Relaxed surfaces of KYPt4 (R-3m)

Miller indices refer to the conventional cell with roughly a = 5.4 Å, c = 26.6 Å. A slab's termination, or an adsorbate's site, needn't be the most stable one. Unless it was free, the lattice is the bulk crystal's, which may come from another functional.

A (0001) slab with K3Pt3Y beyond the crystal's formula (K6Pt15Y4), relaxed in r2SCAN:
25
Lattice="5.4633 0 0 -2.7316 4.7313 0 0 0 34.2511" pbc="T T F"
K 0 0 7.517
K 2.732 1.577 8.621
Pt 0 1.621 10.579
Pt -1.328 3.921 10.579
Pt 1.328 3.921 10.579
Y 2.732 1.577 11.997
Pt 0 0 12.657
Y 0 3.154 13.373
Pt 1.399 0.808 14.747
Pt 4.064 0.808 14.747
Pt 2.732 3.116 14.747
K 0 3.154 16.73
Pt 2.732 1.577 17.126
K 0 0 17.521
Pt 2.732 0.038 19.504
Pt 1.399 2.347 19.504
Pt 4.064 2.347 19.504
Y 0 0 20.879
Pt 0 3.154 21.594
Y 2.732 1.577 22.254
Pt 0 1.533 23.672
Pt -1.404 3.965 23.672
Pt 1.404 3.965 23.672
K 2.732 1.577 25.63
K 0 3.154 26.734

A (0001) slab with K4 beyond the crystal's formula (K8Pt16Y4), relaxed in r2SCAN:
28
Lattice="5.4633 0 0 0 9.4626 0 0 0 25.3089" pbc="T T F"
K 0 9.302 7.235
K 2.732 4.832 7.343
Pt 2.732 7.878 8.348
K 2.732 1.612 8.524
K 0 6.239 8.541
Pt 0 1.623 10.585
Pt 1.332 3.905 10.586
Pt 4.132 3.905 10.586
Pt 2.732 6.325 10.565
Pt 1.391 8.669 10.569
Pt 4.072 8.669 10.569
Y 0 6.311 11.949
Y 2.732 1.572 11.97
Pt 0 0 12.654
Pt 2.732 4.731 12.654
Y 2.732 7.89 13.339
Y 0 3.152 13.36
Pt 1.391 0.794 14.74
Pt 4.072 0.794 14.74
Pt 2.732 3.138 14.744
Pt 1.332 5.557 14.723
Pt 4.132 5.557 14.723
Pt 0 7.839 14.724
K 0 3.223 16.768
K 2.732 7.851 16.785
Pt 2.732 1.585 16.961
K 2.732 4.63 17.965
K 0 0.161 18.074

A (0001) slab with KPt3Y beyond the crystal's formula (K4Pt15Y4), relaxed in r2SCAN:
23
Lattice="5.4633 0 0 -2.7316 4.7313 0 0 0 32.6379" pbc="T T F"
K 0 0 7.61
Pt 2.732 0.04 9.8
Pt 1.4 2.346 9.8
Pt 4.063 2.346 9.8
Y 0 0 11.146
Pt 0 3.154 11.871
Y 2.732 1.577 12.544
Pt 0 1.539 13.951
Pt -1.399 3.962 13.951
Pt 1.399 3.962 13.951
K 2.732 1.577 15.912
Pt 0 0 16.319
K 0 3.154 16.725
Pt 1.333 0.769 18.686
Pt 4.131 0.769 18.686
Pt 2.732 3.192 18.686
Y 0 3.154 20.094
Pt 2.732 1.577 20.767
Y 0 0 21.492
Pt -1.331 2.385 22.838
Pt 1.331 2.385 22.838
Pt 0 4.692 22.838
K 0 0 25.027

A (0001) slab with K2Pt beyond the crystal's formula (K4Pt9Y2), relaxed in r2SCAN:
15
Lattice="5.4633 0 0 -2.7316 4.7313 0 0 0 25.3089" pbc="T T F"
K 0 0 7.237
K 2.732 1.577 8.449
Pt 0 3.154 8.371
Pt 0 1.605 10.585
Pt -1.341 3.929 10.585
Pt 1.341 3.929 10.585
Y 2.732 1.577 11.957
Pt 0 0 12.654
Y 0 3.154 13.351
Pt 1.39 0.803 14.724
Pt 4.073 0.803 14.724
Pt 2.732 3.126 14.724
Pt 2.732 1.577 16.937
K 0 3.154 16.86
K 0 0 18.072
